Relaxed structures: amorphous Ge14Te67Se19

A learned potential made each cell by melting and quenching, and DFT then relaxed it at 0 K.

A cell of the glass, with its volume free (14 Ge, 19 Se and 67 Te atoms), relaxed in r2SCAN+rVV10:
100
Lattice="15.276 0 0 0 15.276 0 0 0 15.276" pbc="T T T"
Ge 8.747 9.081 -0.001
Te 6.904 2.966 0.247
Te 6.382 6.112 0.292
Te 14.761 11.375 0.32
Se 12.946 2.124 0.425
Te 13.566 8.866 0.419
Te 10.53 0.805 0.466
Te 9.99 11.26 0.774
Te 6.292 8.821 0.943
Te 2.167 14.326 0.887
Te 12.837 4.529 1.517
Te 1.588 5.722 1.51
Se 12.088 14.022 1.475
Te 2.929 11.744 1.603
Te 5.672 11.978 2.209
Te 10.177 4.307 2.372
Te 6.634 14.954 2.631
Te 12.358 10.288 2.766
Te 7.356 2.523 2.879
Ge 1.512 0.188 3.203
Te 3.017 2.389 3.169
Se 14.674 1.3 3.356
Te 5.707 5.448 3.362
Ge 12.87 15.006 3.478
Te 9.242 13.532 3.66
Te 11.621 7.744 3.842
Te 0.315 6.491 3.907
Te 8.604 8.098 4.039
Te 0.398 9.188 4.073
Te 5.567 8.33 4.179
Te 10.873 1.032 4.652
Se 13.592 13.204 4.834
Se 1.822 13.74 4.83
Te 5.687 11.356 4.878
Te 10.461 4.996 5.14
Te 11.304 11.95 5.101
Ge 2.801 2.745 5.748
Ge 6.12 4.828 5.837
Te 12.286 3.071 5.918
Te 7.777 13.705 5.961
Te 8.762 9.883 6.166
Te 2.124 10.004 6.162
Se 6.95 2.715 6.289
Se 0.557 3.132 6.339
Te 12.783 8.64 6.352
Se 3.766 4.784 6.715
Se 3.927 0.972 6.774
Ge 1.989 14.893 6.937
Te 5.033 8.04 7.036
Se 7.051 6.488 7.27
Te 9.614 0.097 7.524
Te 10.4 8.266 7.731
Te 15.206 0.983 7.796
Te 13.93 11.939 7.862
Te 1.26 8.371 8.127
Te 13.095 6.008 8.836
Te 2.483 13.205 8.857
Te 6.959 3.133 8.958
Se 5.64 14.588 8.964
Ge 4.541 4.212 9.058
Te 14.113 9.559 9.173
Te 8.521 11.81 9.198
Ge 8.02 14.419 9.35
Te 0.058 4.571 9.623
Te 15.115 13.668 9.67
Te 6.005 10.792 9.774
Te 11.199 2.622 9.856
Te 4.246 6.632 9.943
Se 2.958 2.692 10.057
Te 11.03 10.42 10.749
Ge 11.688 4.966 10.783
Te 11.988 14.59 10.834
Ge 5.654 14.349 11.318
Se 9.585 5.955 11.37
Te 2.536 9.219 11.432
Se 7.916 15.109 11.658
Te 6.566 3.52 11.889
Te 0.29 5.91 11.995
Se 5.53 12.004 11.962
Ge 4.204 2.463 12.098
Ge 10.665 1.324 12.173
Se 12.288 8.66 12.175
Te 2.18 11.828 12.352
Te 11.219 12.549 12.543
Te 15.124 1.251 12.599
Se 4.043 0.13 12.716
Te 5.289 6.109 12.774
Ge 10.226 7.704 12.898
Se 8.382 9.213 12.891
Te 14.759 11.974 12.908
Te 13.119 5.121 13.096
Ge 12.839 2.377 13.209
Te 3.837 8.513 13.802
Te 3.168 3.877 14.047
Te 7.957 12.328 14.36
Te 9.483 3.41 14.599
Te 1.178 2.031 14.876
Te 1.145 7.969 15.245
Te 7.558 14.905 15.193
Se 10.22 7.19 15.258

A cell of the glass, with its volume free (14 Ge, 19 Se and 67 Te atoms), relaxed in r2SCAN+rVV10:
100
Lattice="15.1799 0 0 0 15.1799 0 0 0 15.1799" pbc="T T T"
Te 1.22 7.023 0.049
Te 10.007 2.029 0.08
Te 2.028 4.406 0.157
Te 5.372 13.808 0.26
Te 13.601 5.597 0.528
Ge 2.807 14.148 0.63
Ge 12.625 9.017 0.686
Se 2.181 1.288 0.817
Te 12.827 13.956 1.031
Te 8.057 7.275 1.071
Ge 10.364 14.787 1.135
Te 6.244 2.013 1.372
Se 10.804 10.338 1.501
Te 10.288 3.496 2.364
Se 13.548 7.77 2.493
Te 4.82 10.407 2.609
Se 1.852 13.101 2.569
Ge 9.636 8.593 2.682
Te 7.363 11.742 2.829
Te 3.952 6.065 3.105
Te 7.536 3.62 3.2
Te 0.028 2.635 3.322
Se 9.456 14.836 3.337
Te 1.804 9.56 3.359
Te 14.279 11.341 3.487
Te 11.305 6.944 3.887
Ge 3.762 12.453 3.881
Te 2.64 2.928 4.251
Te 5.387 14.51 4.317
Te 11.205 1.186 4.439
Te 1.792 7.005 4.485
Te 5.852 7.515 4.458
Te 8.443 9.945 4.603
Te 12.065 10.708 4.827
Te 14.066 4.597 4.854
Te 14.8 13.708 5.29
Te 9.401 5.232 5.563
Te 3.197 0.543 5.653
Te 7.538 1.796 5.952
Te 2.678 11.366 6.014
Ge 6.95 5.771 6.103
Te 9.862 12.928 6.092
Te 5.43 3.577 6.35
Se 12.427 3.478 6.496
Te 12.348 14.5 6.467
Se 14.451 8.249 6.654
Te 0.179 0.811 6.977
Te 6.653 12.914 6.975
Ge 13.035 10.1 7.215
Te 4.524 7.734 7.732
Te 3.553 13.361 7.906
Se 7.062 7.247 7.961
Se 10.961 9.335 8.142
Se 0.763 3.972 8.232
Te 7.384 0.221 8.287
Ge 9.914 11.476 8.296
Se 14.266 11.742 8.418
Te 1.016 8.266 8.535
Ge 13.617 3.663 8.588
Te 7.429 11.053 8.941
Te 1.187 14.561 9.041
Te 10.776 1.282 9.214
Te 9.683 3.8 9.198
Ge 0.3 5.943 9.508
Te 3.829 1.86 9.578
Se 13.126 5.731 9.696
Se 10.826 12.845 9.979
Se 13.149 1.851 10.075
Te 5.689 3.774 10.416
Ge 12.959 11.852 10.425
Te 4.186 7.765 10.49
Te 3.56 10.485 10.738
Te 9.259 7.988 10.82
Te 6.218 14.026 11.214
Se 12.759 9.879 11.648
Te 3.828 0.215 11.742
Te 1.662 5.93 11.707
Te 7.676 1.214 11.951
Te 9.622 3.954 12.004
Se 13.733 13.404 12.024
Te 7.803 6.049 12.089
Se 1.057 1.758 12.21
Te 1.316 10.166 12.467
Te 9.845 14.821 12.71
Te 4.434 4.287 12.906
Te 9.851 9.618 13.038
Ge 0.663 3.946 13.098
Te 4.963 12.061 13.218
Se 13.501 3.983 13.518
Ge 12.484 11.783 13.511
Se 1.305 13.597 14.012
Te 11.78 7.223 14.198
Ge 0.591 0.677 14.309
Te 7.471 9.283 14.494
Te 3.978 7.827 14.556
Te 6.435 4.205 14.801
Te 3.007 10.368 14.762
Te 8.843 13.304 14.815
Te 13.325 1.308 14.932
Te 14.496 10.626 15.006

A cell of the glass, with its volume free (14 Ge, 19 Se and 67 Te atoms), relaxed in r2SCAN+rVV10:
100
Lattice="15.144 0 0 0 15.144 0 0 0 15.144" pbc="T T T"
Ge 0.263 7.023 0.129
Te 8.352 4.691 0.183
Te 6.925 11.871 0.168
Te 4.006 4.156 0.339
Te 1.761 14.648 0.58
Te 11.822 11.239 0.822
Te 5.96 0.373 0.935
Se 13.72 5.59 1.003
Te 14.112 12.889 1.2
Se 2.308 7.18 1.257
Te 9.749 12.831 1.585
Te 6.121 4.299 2.062
Se 3.504 0.138 2.248
Te 6.803 9.088 2.269
Te 2.378 10.974 2.404
Se 1.214 3.724 2.525
Te 10.038 4.823 2.488
Se 13.237 1.855 2.71
Te 10.619 7.585 2.664
Ge 13.133 6.864 2.907
Te 9.354 1.356 2.952
Se 14.381 8.885 2.98
Ge 1.665 8.385 3.437
Te 4.986 10.648 3.747
Ge 14.484 3.41 3.98
Te 6.428 7.015 4.125
Te 6.268 13.159 4.064
Ge 11.568 1.15 4.241
Te 11.584 10.319 4.536
Ge 2.37 3.403 4.603
Se 12.002 13.949 4.631
Te 4.452 1.824 4.675
Se 13.369 5.387 4.79
Te 8.993 11.279 4.836
Te 14.833 11.543 4.927
Se 2.834 5.693 5.139
Te 8.096 0.365 5.311
Te 8.927 4.856 5.462
Te 3.005 13.414 5.741
Ge 9.941 13.585 5.782
Se 0.512 2.651 5.917
Te 0.313 13.899 6.232
Te 11.742 8.147 6.44
Se 11.911 1.841 6.488
Te 5.698 3.367 6.648
Te 7.05 8.279 6.589
Te 0.704 9.841 6.793
Te 3.314 11.001 7.137
Ge 10.534 3.675 7.185
Te 6.448 11.943 7.389
Ge 2.785 5.495 7.501
Te 7.777 5.95 7.925
Te 12.367 5.35 8.003
Te 7.104 14.518 8.141
Te 3.507 3.165 8.327
Te 10.41 9.683 8.315
Te 10.185 13.503 8.412
Se 3.942 7.338 8.533
Se 0.662 5.721 8.608
Te 12.328 11.711 8.658
Te 3.951 14.846 8.735
Te 8.738 2.682 8.882
Te 0.462 12.712 9.507
Te 1.33 0.198 9.569
Te 7.143 10.577 9.67
Ge 2.12 6.927 10.042
Te 12.341 0.765 10.068
Te 13.696 8.681 10.39
Te 11.936 4.877 10.732
Se 1.191 8.972 10.787
Te 5.669 4.716 10.909
Te 10.557 8.324 11.041
Te 9.939 1.492 11.134
Te 5.516 15.12 11.1
Te 13.735 2.854 11.269
Te 7.674 6.731 11.32
Te 5.065 11.435 11.478
Te 3.109 5.517 12.107
Te 0.351 11.919 12.142
Te 4.337 8.866 12.218
Te 9.402 12.942 12.259
Se 12.967 12.292 12.479
Te 3.382 0.959 12.605
Ge 13.662 7.698 12.77
Te 7.055 3.061 12.854
Se 0.003 0.155 13.01
Te 0.173 5.623 13.016
Te 8.44 10.562 13.377
Te 6.506 7.677 13.643
Te 10.987 4.562 13.705
Te 11.184 7.291 13.734
Ge 13.405 14.015 14.06
Ge 5.018 2.072 14.289
Se 11.698 0.481 14.391
Te 4.232 12.427 14.394
Se 14.576 9.117 14.475
Ge 9.733 14.272 14.483
Se 8.378 1.069 14.793
Te 0.454 1.864 14.881
Te 3.213 9.897 15.049

A cell of the glass, with its volume free (14 Ge, 19 Se and 67 Te atoms), relaxed in r2SCAN+rVV10:
100
Lattice="15.1363 0 0 0 15.1363 0 0 0 15.1363" pbc="T T T"
Te 3.491 1.395 0.027
Ge 7.353 4.868 0.033
Te 7.669 11.298 0.068
Te 7.254 14.069 0.129
Te 11.908 13.283 0.783
Ge 9.831 6.311 1.211
Te 13.149 8.518 1.179
Se 11.712 4.842 1.416
Te 3.904 7.106 1.724
Te 10.148 8.742 2.007
Te 11.313 0.81 2.173
Te 1.08 11.587 2.195
Se 7.834 5.513 2.297
Te 3.882 11.444 2.42
Te 14.794 0.86 2.534
Te 2.425 0.405 2.577
Ge 13.212 6.298 2.631
Te 9.861 12.167 2.668
Te 0.449 5.169 2.811
Te 7.357 8.639 2.905
Te 5.655 1.617 3.126
Te 13.11 10.517 3.68
Te 3.627 3.378 3.847
Te 3.808 9.039 3.789
Te 7.232 11.256 3.903
Te 9.748 14.684 4.05
Te 14.772 3.009 4.311
Te 4.82 5.825 4.489
Se 12.084 6.34 4.729
Te 0.06 9.045 4.799
Te 8.042 3.334 5.112
Te 11.595 1.597 5.329
Te 1.753 11.883 5.331
Ge 6.515 1.291 5.59
Te 8.079 7.216 5.589
Te 2.45 14.62 5.589
Te 10.149 9.148 5.728
Se 7.033 14.087 5.823
Te 12.408 12.269 5.989
Te 2.019 6.447 6.212
Ge 13.55 7.548 6.193
Ge 14.846 12.498 6.855
Te 6.403 10.455 7.047
Te 0.03 15.072 7.102
Se 11.576 3.374 7.29
Ge 9.231 4.003 7.307
Se 5.081 1.431 7.485
Se 14.906 6.219 7.583
Se 3.278 8.171 7.58
Se 11.834 8.474 7.626
Te 9.003 11.009 7.589
Ge 5.824 14.301 7.892
Se 5.089 4.803 7.971
Se 8.967 6.247 7.965
Te 11.907 14.673 7.995
Se 3.862 13.017 8.26
Te 2.034 3.496 8.717
Te 0.361 11.058 8.971
Se 8.34 2.73 9.103
Ge 4.756 6.959 9.12
Se 7.517 13.678 9.403
Te 14.585 2.662 9.502
Se 5.714 9.764 9.533
Ge 6.446 4.03 9.754
Te 11.553 1.728 9.991
Te 11.522 5.295 10.123
Te 11.818 12.783 10.094
Ge 4.619 11.838 10.199
Te 13.037 9.082 10.451
Te 7.29 6.302 10.822
Te 14.463 12.9 10.771
Ge 2.881 2.689 11.024
Te 14.204 4.998 11.028
Se 3.345 6.489 11.048
Te 2.125 0.211 11.123
Te 5.43 2.284 11.367
Te 11.013 7.625 11.548
Se 2.695 11.504 11.625
Te 8.522 0.679 11.73
Te 6.119 13.345 11.692
Te 12.419 0.259 12.288
Te 0.028 8.303 12.274
Ge 5.256 6.611 12.472
Te 9.204 3.182 12.699
Te 1.671 4.256 12.814
Te 9.356 10.94 13.08
Te 5.469 9.015 13.449
Ge 2.432 14.727 13.627
Te 3.9 12.496 13.681
Te 12.731 2.589 13.817
Te 13.912 6.648 13.949
Te 9.745 14.668 14.009
Se 8.956 6.307 14.099
Te 11.984 10.982 14.07
Te 4.856 4.868 14.406
Te 0.284 2.499 14.544
Te 15.12 14.126 14.471
Te 3.027 8.619 14.626
Te 0.355 11.401 14.616
Se 8.324 2.701 15.061

A cell of the glass, with its volume free (14 Ge, 19 Se and 67 Te atoms), relaxed in r2SCAN+rVV10:
100
Lattice="15.0926 0 0 0 15.0926 0 0 0 15.0926" pbc="T T T"
Te 3.085 3 0.008
Te 2.711 12.113 0.389
Te 7.643 0.856 0.517
Te 14.138 4.323 0.5
Te 4.499 8.48 0.575
Se 0.483 8.202 0.781
Se 0.456 0.445 0.877
Ge 13.664 14.097 1.024
Te 12.337 10.549 1.134
Te 9.255 13.837 1.472
Te 8.234 6.743 1.843
Te 4.739 12.956 2.045
Te 10.509 3.593 2.109
Te 6.514 3.87 2.161
Te 8.899 9.417 2.214
Te 2.06 6.975 2.35
Ge 13.898 8.845 2.318
Te 4.037 0.578 2.418
Ge 1.583 14.945 2.88
Te 5.599 9.733 3.029
Se 12.314 7.181 3.081
Se 12.579 13.76 3.118
Te 0.381 4.873 3.188
Te 5.844 6.379 3.275
Se 1.307 12.608 3.336
Te 12.479 2.359 3.584
Te 8.47 2.648 3.763
Te 2.732 3.845 4.373
Se 14.817 9.265 4.503
Ge 14.503 13.495 4.532
Te 3.437 10.309 4.749
Te 6.998 14.508 4.746
Se 0.327 0.641 4.778
Ge 9.181 8.941 4.779
Te 9.173 12.819 4.988
Te 9.463 6.386 5.139
Ge 12.709 8.367 5.124
Se 11.109 10.119 5.558
Te 12.344 3.912 5.849
Se 7.197 9.473 6.031
Se 3.274 8.141 6.109
Te 5.327 2.619 6.444
Te 3.34 14.636 6.378
Te 13.852 12.236 6.696
Te 2.074 5.198 6.794
Ge 1.117 10.947 6.808
Se 11.954 15.025 6.762
Te 5.721 13.397 7.012
Se 12.904 7.135 7.131
Ge 11.18 2.124 7.342
Se 8.823 1.837 7.421
Te 6.327 4.992 7.431
Te 0.779 2.841 7.479
Ge 10.501 6.976 7.47
Te 9.329 12.649 7.739
Ge 8.191 10.273 8.02
Se 0.257 9.185 8.406
Te 4.23 8.287 8.509
Te 3.596 1.522 8.597
Ge 8.386 3.854 8.613
Se 10.481 5.022 8.865
Te 2.571 12.144 9.013
Se 0 14.971 8.963
Ge 12.732 15.018 9.024
Te 9.888 8.76 9.271
Se 12.037 2.145 9.61
Ge 2.184 9.611 9.708
Te 14.738 3.968 9.787
Te 6.254 10.584 9.782
Te 1.807 5.695 9.947
Te 5.642 14.976 9.85
Te 13.523 11.316 10.002
Ge 0.435 13.023 10.332
Te 6.453 6.217 10.532
Te 3.65 3.688 10.918
Te 11.877 13.408 10.871
Te 8.202 12.16 10.985
Te 7.7 3.421 11.114
Te 1.969 1.374 11.428
Te 9.408 1.095 11.631
Te 14.585 7.41 11.8
Te 1.554 9.289 12.273
Te 4.594 0.854 12.386
Te 12.254 8.864 12.361
Se 1.001 13.759 12.443
Te 13.638 1.343 12.789
Te 3.787 11.919 12.929
Te 12.899 4.017 13.024
Te 9.787 5.353 12.95
Te 9.235 10.511 13.015
Te 7.387 6.867 13.078
Te 7.485 14.839 13.092
Te 3.616 6.777 13.307
Te 5.697 9.989 13.679
Te 1.325 4.736 13.936
Te 10.364 12.848 14.221
Te 5.364 4.786 14.252
Te 11.194 7.31 14.397
Te 11.905 0.48 14.802
Se 14.095 11.977 15.038

A cell of the glass, with its volume free (14 Ge, 19 Se and 67 Te atoms), relaxed in r2SCAN+rVV10:
100
Lattice="15.106 0 0 0 15.106 0 0 0 15.106" pbc="T T T"
Te 1.949 0.636 0.017
Te 14.624 6.312 0.366
Te 4.925 12.777 0.413
Te 12.629 4.173 0.748
Te 1.337 9.043 0.656
Te 13.986 10.429 0.687
Te 11.131 8.033 0.903
Te 7.643 12.932 1.042
Te 9.797 2.232 1.114
Te 8.36 4.653 1.104
Te 5.487 9.468 1.117
Te 5.577 1.845 1.207
Te 8.603 9.338 1.387
Te 11.14 12.172 1.698
Te 0.038 12.708 1.852
Te 4.877 7.113 2.467
Te 2.024 0.163 2.784
Te 14.084 2.894 2.774
Te 7.874 14.842 3.043
Te 3.908 13.035 3.103
Te 4.223 2.451 3.526
Se 12.966 6.9 3.561
Te 13.012 13.225 3.598
Se 10.265 4.257 4.218
Te 5.834 10.711 4.167
Te 8.726 8.057 4.261
Te 5.994 4.529 4.358
Te 1.572 5.981 4.357
Se 0.535 9.927 4.39
Ge 10.811 6.56 4.519
Ge 4.508 8.514 4.647
Ge 12.305 3.105 4.708
Te 8.461 13.017 5.033
Ge 2.122 8.374 5.288
Ge 14.32 6.135 5.367
Se 11.949 10.152 5.371
Te 11.531 0.85 5.782
Te 14.712 14.614 5.84
Te 2.581 12.725 5.977
Ge 14.14 9.852 6.236
Te 8.897 1.484 6.427
Se 13.687 4.071 6.426
Se 6.417 13.824 6.427
Se 5.512 7.472 6.532
Ge 5.039 11.84 6.453
Te 1.939 1.667 6.867
Te 5.99 3.542 6.939
Se 11.049 6.596 6.982
Te 8.47 5.679 7.232
Se 14.056 7.639 7.224
Ge 10.876 9.056 7.202
Te 8.405 9.828 7.258
Se 1.951 8.431 7.653
Se 11.336 13.013 7.661
Ge 13.707 13.263 7.826
Te 3.357 3.845 7.874
Te 3.55 14.664 7.88
Se 14.888 11.199 8.073
Ge 4.247 8.486 8.295
Te 9.407 3.01 8.705
Te 5.108 10.863 8.935
Se 11.89 9.331 9.308
Te 0.434 5.337 9.425
Se 8.634 11.188 9.522
Ge 10.984 11.543 9.513
Te 5.388 1.444 9.619
Te 8.367 6.929 9.68
Te 7.048 14.193 9.665
Te 12.813 4.826 9.779
Te 13.191 1.532 9.973
Se 14.061 14.146 10.033
Te 4.009 6.573 10.064
Te 10.469 0.909 10.309
Te 2.497 12.884 11.076
Te 1.669 0.407 11.226
Se 9.037 4.996 11.199
Te 15.078 8.496 11.724
Te 1.278 4.205 11.783
Te 11.648 12.522 11.805
Te 4.063 1.52 12.037
Se 12.627 5.614 12.233
Te 6.702 4.489 12.441
Te 7.205 13.718 12.365
Ge 4.307 7.559 12.484
Se 3.886 9.917 12.496
Ge 14.933 6.157 12.862
Te 10.97 10.23 13.13
Te 7.333 1.23 13.22
Te 0.816 12.239 13.248
Te 10.062 1.925 13.347
Te 6.762 7.134 13.292
Ge 1.626 9.777 13.267
Te 13.28 2.459 13.586
Te 8.271 10.329 13.792
Se 2.903 6.605 14.074
Te 10.001 6.042 14.482
Te 13.64 0.053 14.881
Te 4.647 4.208 15.016
Te 10.873 14.302 15.009
Te 1.914 3.377 15.097
